Relaxed structures: Pt5ZnAl2

In Pt5ZnAl2, a fraction x of the Zn atoms was replaced by Hg. Every composition used one cell of 16 atoms with 2 of these sites, and the atoms and the lattice relaxed.

Pt10ZnHgAl4 (Immm), relaxed in PBEsol (VASP):
{"group": "Immm", "cell": {"a": 7.518, "b": 7.915, "c": 7.945}, "sites": [["Al", "8l", 0, 0.2476, 0.2258], ["Hg", "2b", 0, 0.5, 0.5], ["Pt", "2a", 0, 0, 0], ["Pt", "2d", 0, 0.5, 0], ["Pt", "8m", 0.2412, 0, 0.2541], ["Pt", "8n", 0.2372, 0.246, 0.5], ["Zn", "2c", 0, 0, 0.5]]}

Pt5HgAl2 (Cmmm), relaxed in r2SCAN (VASP):
{"group": "Cmmm", "cell": {"a": 7.705, "b": 8.065, "c": 3.982}, "sites": [["Al", "4j", 0, 0.2189, 0.5], ["Hg", "2b", 0, 0.5, 0], ["Pt", "2a", 0, 0, 0], ["Pt", "4e", 0.25, 0.25, 0], ["Pt", "4h", 0.2476, 0.5, 0.5]]}

Pt5HgAl2 (Cmmm), relaxed in PBEsol (VASP):
{"group": "Cmmm", "cell": {"a": 7.677, "b": 8.009, "c": 3.959}, "sites": [["Al", "4j", 0, 0.2222, 0.5], ["Hg", "2b", 0, 0.5, 0], ["Pt", "2a", 0, 0, 0], ["Pt", "4e", 0.25, 0.25, 0], ["Pt", "4h", 0.2477, 0.5, 0.5]]}
